Relaxed point defects in ZrGe2O6 (P-31m)

Each is one defect in a periodic cell, named by the atoms that it adds and removes. Nearby atoms may have rearranged, and its site needn't be the most stable one. Unless it was free, the lattice is the bulk crystal's, which may come from another functional.

O in place of one Ge atom (Ge15O49Zr8, charge -5, atomic moments summing to 0.9 μB), loosely relaxed in r2SCAN:
72
Lattice="9.7411 0 0 4.8705 8.436 0 2.4353 -4.218 9.1586" pbc="T T T"
Zr 9.756 8.399 0.048
Zr 9.708 0.096 0.061
Zr 11.889 4.181 0.071
Zr 7.597 4.148 0.232
O 9.533 4.43 0.668
O 11.473 2.667 1.144
O 4.032 1.421 1.239
O 8.772 1.388 1.152
O 6.416 2.657 1.22
O 4.128 4.211 1.243
O 1.716 -0.012 1.256
O 6.56 -0.036 1.26
O 6.487 5.713 1.263
O 11.383 5.75 1.305
O 8.887 6.915 1.278
O 13.777 6.954 1.26
Ge 4.841 2.784 2.248
Ge 7.355 1.403 2.285
Ge 2.328 1.456 2.312
Ge 9.693 5.405 2.259
Ge 4.883 5.599 2.266
Ge 12.182 7.008 2.326
Ge 7.32 7.07 2.336
O 8.069 4.101 2.412
O 5.752 -1.459 3.344
O 10.591 -1.5 3.335
O 8.006 -0.054 3.33
O 3.19 0.068 3.31
O 5.679 1.436 3.297
O 13.024 2.741 3.316
O 5.559 4.179 3.335
O 10.662 1.337 3.439
O 10.556 4.355 3.436
O 13.075 5.696 3.359
O 8.243 5.981 3.521
O 8.052 2.41 3.636
Zr 7.419 4.17 4.395
Zr 4.898 -0.057 4.528
Zr 9.708 0.102 4.534
Zr 12.123 4.205 4.542
O 4.051 -1.533 5.801
O 11.448 -0.029 5.773
O 4.005 1.515 5.759
O 6.475 2.714 5.847
O 11.297 2.726 5.84
O 9.043 4.198 5.844
O 13.892 4.202 5.842
O 6.446 5.655 5.787
O 8.882 -1.504 5.861
O 6.593 -0.008 5.852
O 8.883 1.457 5.907
O 11.357 5.699 5.877
Ge 12.17 -1.457 6.764
Ge 12.173 1.391 6.81
Ge 14.638 2.787 6.845
Ge 4.903 -2.819 6.883
Ge 9.745 -2.831 6.851
Ge 7.331 -1.391 6.948
Ge 9.722 2.789 6.921
Ge 7.297 1.383 6.959
O 12.981 -0.048 7.667
O 8.179 -2.776 7.942
O 3.299 -2.738 7.878
O 5.728 -1.496 7.929
O 10.637 -1.502 7.891
O 5.698 1.466 7.926
O 10.622 1.459 7.904
O 13.041 2.682 7.908
O 10.467 4.196 7.939
O 15.328 4.202 7.907
O 8.062 -0.014 7.97
O 8.16 2.731 7.955

Zr in place of one O atom (Ge16O47Zr9, charge +2), loosely relaxed in r2SCAN:
72
Lattice="9.7411 0 0 4.8705 8.436 0 2.4353 -4.218 9.1586" pbc="T T T"
Zr 7.289 3.953 0.003
Zr 12.172 4.24 0.01
Zr 7.23 7.174 0.401
O 6.37 5.47 1.115
O 9.139 7.035 1.077
O 6.801 0.023 1.242
O 4.083 1.413 1.201
O 11.256 2.803 1.181
O 4.118 4.202 1.241
O 11.389 5.745 1.246
O 8.83 1.619 1.27
O 6.399 2.641 1.268
O 8.984 4.295 1.259
O 13.906 7.041 1.298
Ge 2.325 1.281 2.025
Ge 4.786 2.773 2.295
Ge 9.759 2.888 2.297
Ge 4.882 5.582 2.283
Ge 9.774 5.683 2.252
Ge 12.24 7.029 2.336
Ge 7.307 1.441 2.415
Ge 2.409 -1.287 2.921
O 12.934 2.698 3.232
O 5.742 -1.437 3.293
O 10.537 1.485 3.273
O 5.59 4.184 3.31
O 10.464 4.27 3.315
O 13.044 5.681 3.317
O 8.008 0.018 3.397
O 5.716 1.508 3.371
O 8.185 2.768 3.373
O 8.253 5.691 3.434
O 10.467 -1.559 3.547
O 3.162 0.141 3.67
Zr 12.171 4.158 4.492
Zr 4.933 0.004 4.622
Zr 9.718 0.131 4.605
Zr 7.27 4.18 4.588
O 13.88 4.214 5.718
O 8.838 -1.418 5.764
O 3.976 1.47 5.844
O 11.295 2.686 5.798
O 9.02 4.268 5.83
O 6.473 5.704 5.794
O 11.302 5.713 5.825
O 4.006 -1.463 5.874
O 11.362 0.002 5.927
O 6.579 0.082 5.889
O 8.807 1.547 5.871
O 6.451 2.762 5.89
Ge 9.699 -2.771 6.658
Ge 9.736 2.861 6.73
Ge 7.274 -1.357 6.827
Ge 14.552 2.787 6.795
Ge 4.881 -2.782 6.891
Ge 12.186 -1.405 6.877
Ge 12.143 1.396 6.908
Ge 7.283 1.447 6.983
O 8.201 -2.63 7.82
O 15.106 4.243 7.84
O 3.272 -2.765 7.932
O 10.619 -1.634 7.894
O 5.73 -1.474 7.926
O 8.036 0.019 7.924
O 12.988 2.755 7.862
O 12.831 0.009 7.952
O 5.708 1.573 7.964
O 10.486 1.552 7.988
O 8.141 2.87 8.005
O 10.48 4.207 7.957
Zr 7.671 -4.073 9.123
Zr 11.749 -3.993 9.068

Zr in place of one O atom (Ge16O47Zr9, charge +4), loosely relaxed in r2SCAN:
72
Lattice="9.7411 0 0 4.8705 8.436 0 2.4353 -4.218 9.1586" pbc="T T T"
Zr 7.327 4.211 0.011
Zr 10.065 8.23 0.015
Zr 2.428 1.362 0.189
O 4.242 1.412 1.053
O 11.278 2.919 1.115
O 6.802 0.005 1.224
O 6.51 2.732 1.239
O 4.111 4.195 1.229
O 11.232 5.883 1.23
O 9.021 1.423 1.279
O 9.016 4.248 1.254
O 6.459 5.776 1.271
O 13.709 6.873 1.283
O 8.827 7.037 1.327
Ge 4.874 2.78 2.207
Ge 7.355 1.439 2.309
Ge 9.763 2.843 2.28
Ge 4.877 5.585 2.288
Ge 9.724 5.626 2.32
Ge 12.193 7.023 2.428
Ge 7.346 6.908 2.478
Ge 2.363 1.169 2.784
O 10.57 -1.43 3.303
O 5.725 1.466 3.264
O 3.313 2.642 3.309
O 8.193 2.736 3.321
O 5.58 4.181 3.295
O 10.508 4.232 3.286
O 5.72 -1.499 3.365
O 7.976 0.018 3.406
O 8.196 5.601 3.401
O 13.045 5.672 3.355
O 10.509 1.574 3.518
O 3.18 -0.197 3.626
Zr 5.026 0.026 4.607
Zr 7.232 4.134 4.563
Zr 12.162 4.161 4.557
Zr 9.649 -0.009 4.661
O 3.954 1.423 5.745
O 13.884 4.209 5.723
O 3.955 -1.489 5.82
O 6.435 2.649 5.783
O 9.016 4.128 5.786
O 6.433 5.661 5.836
O 11.329 5.716 5.818
O 8.81 -1.478 5.852
O 11.373 -0.044 5.853
O 8.858 1.475 5.904
O 11.304 2.738 5.866
O 6.571 -0.031 5.954
Ge 4.83 -2.847 6.564
Ge 14.553 2.757 6.67
Ge 9.682 -2.796 6.786
Ge 12.122 1.342 6.828
Ge 12.133 -1.437 6.88
Ge 7.322 1.399 6.937
Ge 9.732 2.787 6.913
Ge 7.284 -1.426 6.976
O 13.067 2.607 7.834
O 15.11 4.171 7.817
O 3.285 -2.858 7.937
O 8.131 -2.802 7.894
O 10.584 -1.569 7.934
O 12.882 -0.035 7.89
O 10.6 1.499 7.948
O 5.741 1.614 7.904
O 5.627 -1.489 7.975
O 7.992 -0.012 7.996
O 8.127 2.798 7.966
O 10.468 4.222 7.964
Zr 16.565 4.061 9.066
Zr 14.539 0.311 9.154

Zr in place of one O atom (Ge16O47Zr9, charge +6), loosely relaxed in r2SCAN:
72
Lattice="9.7411 0 0 4.8705 8.436 0 2.4353 -4.218 9.1586" pbc="T T T"
Zr 7.369 4.222 0.009
Zr 10.034 8.121 0.026
O 6.472 2.729 1.205
O 4.048 4.202 1.219
O 6.458 5.781 1.229
O 13.672 6.903 1.227
O 6.689 0.004 1.275
O 4.094 1.365 1.267
O 8.963 1.398 1.282
O 9.109 4.173 1.255
O 11.228 5.875 1.264
O 8.829 6.945 1.33
O 11.374 2.453 1.448
Ge 4.899 2.834 2.199
Ge 4.856 5.624 2.221
Ge 7.319 1.438 2.287
Ge 9.707 2.771 2.349
Ge 9.743 5.563 2.356
Ge 12.172 7.051 2.42
Ge 7.36 6.843 2.478
Ge 12.154 1.523 2.973
O 10.579 -1.4 3.222
O 5.59 4.249 3.24
O 3.119 -0.046 3.336
O 5.723 1.532 3.294
O 8.148 2.726 3.33
O 10.547 4.163 3.304
O 13.072 5.736 3.35
O 5.711 -1.541 3.408
O 7.943 0.031 3.409
O 8.211 5.589 3.435
O 10.489 1.475 3.526
O 13.169 2.839 3.461
Zr 7.148 4.109 4.549
Zr 5.077 0.056 4.577
Zr 12.169 4.343 4.627
Zr 9.61 -0.102 4.659
O 3.895 -1.417 5.724
O 3.965 1.394 5.736
O 9.007 4.071 5.715
O 11.369 -0.037 5.817
O 6.439 2.634 5.79
O 13.896 4.201 5.765
O 6.41 5.653 5.849
O 6.387 -2.677 5.887
O 8.781 -1.548 5.876
O 6.596 -0.027 5.932
O 8.898 1.451 5.873
O 11.352 2.767 5.857
Ge 4.685 -2.84 6.369
Ge 14.563 2.74 6.663
Ge 12.091 -1.414 6.848
Ge 12.131 1.334 6.796
Ge 9.666 -2.823 6.859
Ge 7.373 1.396 6.91
Ge 9.766 2.768 6.881
Ge 7.292 -1.405 7.011
O 3.342 -2.826 7.854
O 8.071 -2.825 7.947
O 10.586 -1.586 7.949
O 12.884 -0.072 7.895
O 10.628 1.479 7.924
O 5.781 1.597 7.884
O 13.123 2.519 7.87
O 8.156 2.802 7.924
O 15.101 4.14 7.869
O 5.646 -1.34 7.999
O 8.034 -0.002 7.991
O 10.496 4.153 8.008
Zr 16.627 4.084 9.029
Zr 5.025 -2.764 9.14
Zr 14.537 0.428 9.095

Zr in place of one O atom (Ge16O47Zr9, charge -2), loosely relaxed in r2SCAN:
72
Lattice="9.7411 0 0 4.8705 8.436 0 2.4353 -4.218 9.1586" pbc="T T T"
Zr 9.618 0.166 0.019
Zr 7.344 4.129 0.03
Zr 12.161 4.233 0.002
Zr 7.264 7.282 0.308
O 6.306 5.472 1.135
O 4.105 1.526 1.188
O 11.261 2.802 1.201
O 4.077 4.209 1.239
O 6.689 0.026 1.27
O 8.848 1.609 1.289
O 6.44 2.724 1.28
O 9.018 4.26 1.309
O 11.382 5.676 1.29
O 9.203 6.988 1.27
O 13.765 6.992 1.302
Ge 2.371 1.228 1.947
Ge 4.85 5.618 2.247
Ge 7.304 1.44 2.323
Ge 4.817 2.807 2.273
Ge 9.767 2.837 2.341
Ge 9.774 5.639 2.336
Ge 12.194 7.044 2.307
Ge 7.274 7.126 2.782
O 12.963 2.703 3.246
O 10.55 1.43 3.295
O 5.733 1.52 3.35
O 5.537 4.204 3.326
O 13.035 5.695 3.334
O 5.786 -1.49 3.391
O 8.009 0.031 3.375
O 8.161 2.76 3.375
O 10.482 4.221 3.369
O 8.204 5.669 3.448
O 10.482 -1.587 3.536
O 3.201 0.08 3.63
Zr 12.261 4.169 4.498
Zr 4.955 0.041 4.586
Zr 9.704 0.042 4.581
Zr 7.221 4.176 4.575
O 11.321 2.705 5.748
O 9.003 4.27 5.743
O 8.899 -1.476 5.812
O 4.02 -1.429 5.815
O 4.011 1.491 5.823
O 8.847 1.507 5.79
O 6.455 2.693 5.829
O 13.906 4.216 5.776
O 6.469 5.696 5.813
O 11.341 5.71 5.798
O 6.632 0.016 5.861
O 11.403 0.007 5.867
Ge 9.727 2.86 6.652
Ge 4.882 -2.754 6.806
Ge 9.75 -2.818 6.828
Ge 14.605 2.79 6.849
Ge 7.331 -1.413 6.863
Ge 12.185 -1.396 6.858
Ge 7.316 1.401 6.931
Ge 12.162 1.409 6.852
O 10.47 4.252 7.8
O 3.318 -2.696 7.863
O 8.219 -2.692 7.876
O 5.744 -1.472 7.896
O 10.632 -1.55 7.904
O 8.063 -0.004 7.905
O 12.85 0.025 7.915
O 5.735 1.495 7.928
O 10.54 1.565 7.886
O 13.022 2.71 7.861
O 8.181 2.796 7.852
O 15.278 4.177 7.851
Zr 12.302 4.219 9.142

Zr in place of one O atom (Ge16O47Zr9, charge +3, atomic moments summing to 0.7 μB), loosely relaxed in r2SCAN:
72
Lattice="9.7411 0 0 4.8705 8.436 0 2.4353 -4.218 9.1586" pbc="T T T"
Zr 7.31 4.209 0.007
Zr 2.335 1.288 0.298
O 4.223 1.403 1.073
O 11.265 2.937 1.135
O 6.787 -0.018 1.23
O 6.509 2.71 1.237
O 4.114 4.168 1.248
O 8.997 4.236 1.24
O 6.422 5.728 1.232
O 11.241 5.826 1.24
O 9.025 1.405 1.287
O 13.7 6.834 1.289
O 8.865 7.038 1.265
Ge 4.887 2.763 2.225
Ge 7.356 1.416 2.312
Ge 9.747 2.845 2.282
Ge 4.88 5.562 2.31
Ge 9.684 5.635 2.297
Ge 7.279 7.032 2.309
Ge 12.18 6.999 2.413
Ge 2.395 1.215 2.872
O 10.55 -1.457 3.309
O 5.721 1.438 3.269
O 8.178 2.733 3.319
O 5.595 4.163 3.305
O 10.462 4.241 3.301
O 8.123 5.675 3.308
O 5.711 -1.516 3.356
O 7.976 -0.006 3.404
O 13.077 2.69 3.364
O 13.039 5.661 3.367
O 10.495 1.574 3.531
O 3.189 -0.19 3.639
Zr 7.281 4.208 4.54
Zr 5.006 -0.011 4.611
Zr 12.132 4.205 4.578
Zr 9.665 -0.046 4.652
O 13.872 4.226 5.731
O 3.966 -1.51 5.825
O 3.979 1.429 5.756
O 6.451 2.682 5.76
O 9.033 4.148 5.793
O 6.433 5.685 5.823
O 11.319 5.728 5.831
O 8.806 -1.477 5.858
O 11.391 -0.032 5.853
O 8.875 1.465 5.886
O 11.319 2.74 5.868
O 6.563 -0.03 5.951
Ge 4.838 -2.843 6.66
Ge 14.578 2.783 6.669
Ge 9.694 -2.792 6.794
Ge 12.148 1.35 6.839
Ge 12.147 -1.432 6.885
Ge 7.324 1.406 6.894
Ge 9.743 2.784 6.903
Ge 7.272 -1.42 6.985
O 13.085 2.628 7.834
O 15.159 4.197 7.812
O 3.27 -2.85 7.93
O 8.142 -2.779 7.9
O 10.583 -1.542 7.921
O 12.903 -0.03 7.891
O 10.611 1.494 7.942
O 5.756 1.626 7.896
O 8.145 2.772 7.935
O 5.616 -1.533 7.989
O 7.976 -0.005 7.989
O 10.473 4.234 7.953
Zr 12.504 4.045 9.147
Zr 16.628 4.002 9.078
Zr 14.576 0.281 9.151

Zr in place of one O atom (Ge16O47Zr9, charge +1, atomic moments summing to 0.7 μB), loosely relaxed in r2SCAN:
72
Lattice="9.7411 0 0 4.8705 8.436 0 2.4353 -4.218 9.1586" pbc="T T T"
Zr 7.294 3.997 0.006
Zr 12.174 4.247 0.007
Zr 7.166 7.235 0.37
O 6.341 5.479 1.101
O 9.11 7.063 1.11
O 4.133 1.463 1.179
O 11.252 2.829 1.189
O 4.108 4.207 1.248
O 11.368 5.75 1.247
O 6.783 0.038 1.258
O 8.824 1.641 1.3
O 6.429 2.682 1.287
O 8.983 4.299 1.27
O 13.848 7.015 1.315
Ge 2.348 1.281 1.987
Ge 9.75 5.698 2.249
Ge 4.804 2.785 2.293
Ge 9.761 2.895 2.319
Ge 4.872 5.59 2.281
Ge 12.228 7.028 2.342
Ge 7.311 1.452 2.422
Ge 2.383 -1.286 2.878
O 12.949 2.694 3.232
O 5.739 -1.441 3.304
O 10.534 1.486 3.288
O 5.58 4.192 3.315
O 10.463 4.285 3.323
O 13.029 5.673 3.327
O 8.009 0.02 3.401
O 5.719 1.509 3.37
O 8.181 2.781 3.392
O 8.231 5.696 3.426
O 10.457 -1.582 3.563
O 3.159 0.101 3.686
Zr 12.181 4.152 4.495
Zr 4.923 0.013 4.617
Zr 9.73 0.11 4.601
Zr 7.26 4.194 4.592
O 13.88 4.215 5.728
O 8.856 -1.437 5.784
O 3.972 1.475 5.842
O 8.816 1.525 5.832
O 6.443 2.735 5.848
O 11.297 2.686 5.793
O 9.024 4.267 5.813
O 6.478 5.704 5.811
O 11.312 5.704 5.828
O 4.011 -1.462 5.871
O 11.369 0 5.929
O 6.589 0.052 5.875
Ge 9.712 -2.789 6.701
Ge 9.725 2.845 6.711
Ge 7.288 -1.376 6.834
Ge 14.564 2.786 6.799
Ge 4.886 -2.781 6.881
Ge 12.192 -1.405 6.887
Ge 7.286 1.429 6.95
Ge 12.14 1.401 6.909
O 8.206 -2.65 7.843
O 15.151 4.21 7.83
O 3.298 -2.75 7.928
O 10.625 -1.623 7.908
O 5.735 -1.474 7.924
O 8.038 0.007 7.911
O 5.711 1.544 7.939
O 12.995 2.748 7.865
O 8.139 2.825 7.923
O 10.476 4.207 7.938
O 12.834 0.015 7.954
O 10.487 1.558 7.973
Zr 7.646 -4.109 9.148
Zr 11.812 -3.986 9.125

Zr in place of one O atom (Ge16O47Zr9, charge +5, atomic moments summing to 0.7 μB), loosely relaxed in r2SCAN:
72
Lattice="9.7411 0 0 4.8705 8.436 0 2.4353 -4.218 9.1586" pbc="T T T"
Zr 7.343 4.212 0
Zr 10.05 8.198 0.011
Zr 2.429 1.369 0.158
O 6.775 0.005 1.228
O 4.161 1.392 1.164
O 6.502 2.722 1.222
O 11.312 2.863 1.18
O 4.103 4.196 1.228
O 9.033 4.241 1.249
O 11.225 5.886 1.229
O 9.02 1.415 1.264
O 6.462 5.772 1.257
O 13.699 6.878 1.264
O 8.812 7.02 1.327
Ge 4.906 2.812 2.211
Ge 7.352 1.434 2.297
Ge 9.751 2.836 2.275
Ge 4.871 5.598 2.266
Ge 9.734 5.611 2.329
Ge 12.189 7.032 2.415
Ge 7.354 6.853 2.49
Ge 2.449 1.315 2.897
O 10.578 -1.405 3.262
O 5.731 1.485 3.276
O 8.197 2.723 3.316
O 5.603 4.213 3.28
O 10.516 4.213 3.288
O 5.722 -1.511 3.372
O 7.966 0.02 3.403
O 13.114 2.739 3.376
O 8.216 5.589 3.425
O 13.057 5.696 3.352
O 3.18 -0.165 3.529
O 10.527 1.533 3.459
Zr 5.065 0.026 4.611
Zr 7.221 4.111 4.568
Zr 12.144 4.25 4.595
Zr 9.63 -0.041 4.664
O 3.953 1.404 5.735
O 13.882 4.206 5.729
O 3.947 -1.471 5.8
O 11.373 -0.045 5.828
O 6.431 2.634 5.787
O 11.31 2.737 5.843
O 9.019 4.121 5.771
O 6.427 5.654 5.832
O 11.31 5.74 5.845
O 8.799 -1.494 5.863
O 8.86 1.465 5.891
O 6.574 -0.039 5.969
Ge 4.794 -2.844 6.545
Ge 14.546 2.744 6.663
Ge 9.678 -2.808 6.798
Ge 12.12 1.337 6.812
Ge 12.121 -1.433 6.863
Ge 7.329 1.397 6.943
Ge 9.739 2.781 6.896
Ge 7.286 -1.425 7.006
O 13.064 2.592 7.831
O 15.091 4.156 7.821
O 3.285 -2.852 7.917
O 8.112 -2.811 7.919
O 10.58 -1.575 7.929
O 12.876 -0.046 7.889
O 10.602 1.494 7.932
O 5.738 1.601 7.904
O 5.618 -1.494 8.003
O 7.995 -0.011 8.005
O 8.132 2.799 7.954
O 10.467 4.212 7.966
Zr 16.562 4.057 9.045
Zr 14.528 0.322 9.151

Zr in place of one O atom (Ge16O47Zr9, charge -1, atomic moments summing to 0.7 μB), loosely relaxed in r2SCAN:
72
Lattice="9.7411 0 0 4.8705 8.436 0 2.4353 -4.218 9.1586" pbc="T T T"
Zr 7.339 4.08 0.026
Zr 12.162 4.226 -0.001
Zr 7.214 7.263 0.347
O 6.303 5.463 1.107
O 4.101 1.503 1.197
O 11.258 2.802 1.199
O 4.081 4.199 1.239
O 9.186 6.985 1.191
O 6.704 0.028 1.258
O 8.846 1.61 1.288
O 6.435 2.709 1.274
O 9.01 4.26 1.295
O 11.386 5.687 1.274
O 13.784 6.996 1.299
Ge 2.358 1.244 1.981
Ge 4.852 5.608 2.247
Ge 7.307 1.436 2.338
Ge 4.813 2.8 2.278
Ge 9.765 2.848 2.338
Ge 9.774 5.649 2.303
Ge 12.202 7.041 2.303
Ge 7.288 7.115 2.825
O 12.962 2.697 3.247
O 10.547 1.447 3.301
O 5.55 4.204 3.314
O 13.033 5.692 3.328
O 5.767 -1.473 3.353
O 8.007 0.025 3.375
O 5.733 1.523 3.351
O 8.166 2.759 3.375
O 10.482 4.235 3.354
O 8.222 5.658 3.447
O 10.478 -1.579 3.525
O 3.198 0.08 3.649
Zr 12.245 4.168 4.497
Zr 4.96 0.04 4.597
Zr 9.704 0.054 4.585
Zr 7.23 4.169 4.579
O 8.894 -1.475 5.798
O 4.029 -1.431 5.821
O 4.01 1.491 5.831
O 8.844 1.51 5.801
O 6.457 2.695 5.837
O 11.32 2.708 5.765
O 13.915 4.21 5.762
O 9.006 4.265 5.763
O 6.48 5.704 5.796
O 11.337 5.704 5.803
O 6.632 0.016 5.863
O 11.396 0.018 5.878
Ge 9.73 2.854 6.671
Ge 4.886 -2.762 6.819
Ge 9.754 -2.814 6.789
Ge 12.193 -1.387 6.848
Ge 14.605 2.792 6.845
Ge 7.33 -1.414 6.856
Ge 7.314 1.396 6.939
Ge 12.163 1.417 6.868
O 10.47 4.239 7.839
O 15.277 4.194 7.841
O 3.316 -2.693 7.865
O 8.232 -2.692 7.863
O 10.636 -1.561 7.893
O 5.751 -1.478 7.901
O 8.067 -0.015 7.904
O 12.848 0.029 7.922
O 5.732 1.501 7.932
O 10.531 1.574 7.916
O 13.027 2.728 7.862
O 8.176 2.785 7.879
Zr 7.465 -4.179 9.144
Zr 12.028 -4.028 9.153

Ge in place of one O atom (Ge17O47Zr8, charge +2), loosely relaxed in r2SCAN:
72
Lattice="9.7411 0 0 4.8705 8.436 0 2.4353 -4.218 9.1586" pbc="T T T"
Ge 6.91 7.461 0.351
O 6.477 5.718 1.111
O 8.823 7.024 1.105
O 6.709 0.036 1.209
O 6.445 2.715 1.236
O 4.152 4.229 1.206
O 9.044 4.224 1.239
O 11.308 5.747 1.188
O 13.826 7.023 1.232
O 4.034 1.408 1.285
O 8.87 1.56 1.304
O 11.338 2.623 1.254
Ge 4.911 5.645 2.214
Ge 9.719 5.649 2.22
Ge 4.863 2.832 2.263
Ge 9.794 2.835 2.323
Ge 12.203 7.025 2.259
Ge 2.497 1.379 2.416
Ge 7.309 1.446 2.355
Ge 2.489 -1.179 2.797
O 5.7 -1.454 3.233
O 10.59 1.444 3.342
O 5.74 1.531 3.342
O 13.052 2.78 3.322
O 5.636 4.254 3.25
O 10.486 4.258 3.295
O 8.193 5.736 3.343
O 13.054 5.712 3.27
O 10.535 -1.512 3.421
O 7.974 -0.001 3.355
O 8.203 2.76 3.355
O 3.234 0.146 3.77
Zr 12.188 4.268 4.543
Zr 5.049 -0.005 4.638
Zr 9.669 0.002 4.604
Zr 7.271 4.163 4.581
O 13.903 4.186 5.74
O 4.043 -1.486 5.847
O 8.857 -1.51 5.814
O 4.013 1.431 5.841
O 8.841 1.479 5.782
O 6.445 2.692 5.822
O 11.338 2.708 5.767
O 9.043 4.234 5.788
O 6.475 5.688 5.788
O 11.319 5.701 5.849
O 6.65 -0.015 5.897
O 11.376 -0.027 5.881
Ge 9.733 -2.839 6.746
Ge 9.75 2.785 6.697
Ge 12.195 -1.417 6.836
Ge 14.581 2.742 6.806
Ge 4.874 -2.822 6.871
Ge 7.314 -1.425 6.921
Ge 7.312 1.387 6.932
Ge 12.159 1.382 6.859
O 8.176 2.743 7.845
O 15.224 4.163 7.818
O 3.304 -2.767 7.902
O 8.201 -2.746 7.879
O 10.641 -1.64 7.926
O 8.073 -0.029 7.935
O 12.858 -0.023 7.926
O 5.723 1.465 7.93
O 10.536 1.501 7.896
O 13.01 2.722 7.867
O 10.47 4.133 7.938
O 5.741 -1.534 7.952
Zr 11.848 -3.998 9.073
Zr 9.796 -0.12 9.123
Zr 7.501 -4.194 9.15
Zr 14.586 -0.034 9.155

Ge in place of one O atom (Ge17O47Zr8, charge +4), loosely relaxed in r2SCAN:
72
Lattice="9.7411 0 0 4.8705 8.436 0 2.4353 -4.218 9.1586" pbc="T T T"
Zr 9.957 8.316 0.003
Ge 2.103 0.939 0.259
O 6.699 -0.045 1.236
O 3.844 1.387 1.225
O 8.929 1.414 1.239
O 11.406 2.642 1.242
O 6.445 2.673 1.203
O 9.045 4.184 1.221
O 11.309 5.729 1.248
O 6.466 5.76 1.247
O 4.149 4.199 1.256
O 13.717 6.865 1.291
O 8.864 6.97 1.283
Ge 9.74 2.771 2.248
Ge 7.323 1.394 2.295
Ge 4.919 2.837 2.254
Ge 4.899 5.602 2.315
Ge 9.759 5.57 2.279
Ge 7.373 6.898 2.416
Ge 12.177 6.988 2.39
Ge 2.521 1.493 2.699
O 10.615 -1.431 3.278
O 5.686 1.445 3.25
O 10.595 1.463 3.346
O 8.182 2.698 3.311
O 10.508 4.149 3.269
O 5.661 4.215 3.304
O 5.721 -1.542 3.358
O 3.13 -0.057 3.374
O 7.984 -0.009 3.375
O 13.156 2.809 3.438
O 8.228 5.623 3.376
O 13.076 5.693 3.378
Zr 4.972 -0.014 4.603
Zr 9.674 -0.019 4.63
Zr 7.308 4.153 4.59
Zr 12.117 4.293 4.618
O 6.444 -2.67 5.836
O 3.951 -1.463 5.799
O 11.397 -0.002 5.836
O 3.964 1.436 5.779
O 6.423 2.689 5.79
O 9.057 4.209 5.824
O 13.866 4.235 5.762
O 6.456 5.681 5.85
O 8.829 -1.462 5.855
O 6.558 -0.007 5.905
O 8.863 1.497 5.852
O 11.302 2.771 5.876
Ge 4.845 -2.761 6.71
Ge 14.55 2.787 6.716
Ge 9.7 -2.787 6.807
Ge 12.135 -1.391 6.872
Ge 7.306 1.416 6.889
Ge 12.132 1.378 6.853
Ge 9.721 2.809 6.893
Ge 7.28 -1.397 6.975
O 15.165 4.199 7.833
O 8.129 -2.759 7.92
O 10.586 -1.525 7.921
O 12.889 -0.016 7.912
O 10.582 1.513 7.937
O 5.724 1.583 7.917
O 13.033 2.683 7.87
O 8.132 2.783 7.922
O 3.339 -2.788 7.955
O 5.638 -1.518 7.958
O 7.986 0.018 7.97
O 10.439 4.318 8.013
Zr 14.628 0.14 9.126
Zr 16.643 4.023 9.101
Zr 9.756 -0.003 9.151

Ge in place of one O atom (Ge17O47Zr8, charge +6), loosely relaxed in r2SCAN:
72
Lattice="9.7411 0 0 4.8705 8.436 0 2.4353 -4.218 9.1586" pbc="T T T"
Zr 7.351 4.236 0.009
Zr 9.936 8.153 0.026
O 3.796 1.291 1.224
O 8.921 1.408 1.242
O 11.412 2.508 1.227
O 6.422 2.718 1.196
O 4.083 4.215 1.23
O 9.082 4.168 1.243
O 6.637 -0.014 1.261
O 6.46 5.79 1.253
O 11.252 5.829 1.27
O 8.84 6.917 1.347
O 13.684 6.923 1.254
Ge 4.91 2.899 2.247
Ge 7.292 1.421 2.265
Ge 9.708 2.746 2.285
Ge 4.864 5.652 2.259
Ge 9.754 5.543 2.351
Ge 12.158 7.044 2.415
Ge 7.38 6.834 2.509
Ge 2.518 1.468 2.744
O 5.652 1.493 3.226
O 10.597 -1.418 3.271
O 10.581 1.426 3.334
O 8.153 2.699 3.313
O 10.563 4.109 3.253
O 5.612 4.268 3.283
O 5.711 -1.558 3.414
O 3.132 -0.078 3.384
O 7.933 0.035 3.396
O 13.148 2.815 3.412
O 8.233 5.565 3.449
O 13.065 5.73 3.356
Zr 9.632 -0.053 4.636
Zr 5.035 0.036 4.592
Zr 7.206 4.101 4.577
Zr 12.175 4.303 4.611
O 3.921 -1.436 5.778
O 11.369 -0.006 5.831
O 3.955 1.421 5.752
O 6.426 2.611 5.777
O 9.018 4.12 5.77
O 13.906 4.213 5.768
O 6.433 -2.695 5.871
O 8.832 -1.517 5.871
O 6.575 -0.057 5.947
O 8.885 1.466 5.864
O 11.312 2.803 5.897
O 6.475 5.643 5.906
Ge 4.764 -2.822 6.479
Ge 14.565 2.754 6.693
Ge 12.125 1.372 6.814
Ge 9.695 -2.815 6.861
Ge 12.105 -1.375 6.859
Ge 7.345 1.377 6.904
Ge 9.724 2.784 6.899
Ge 7.319 -1.429 7.001
O 8.103 -2.82 7.949
O 12.88 -0.036 7.903
O 5.759 1.576 7.897
O 13.095 2.587 7.876
O 8.144 2.779 7.922
O 15.162 4.148 7.861
O 3.429 -2.819 7.989
O 10.599 -1.555 7.953
O 5.634 -1.426 7.997
O 8.024 -0.008 7.985
O 10.617 1.537 7.954
O 10.431 4.319 8.089
Zr 16.676 4.084 9.048
Ge 4.962 -2.675 9.082
Zr 14.548 0.357 9.126
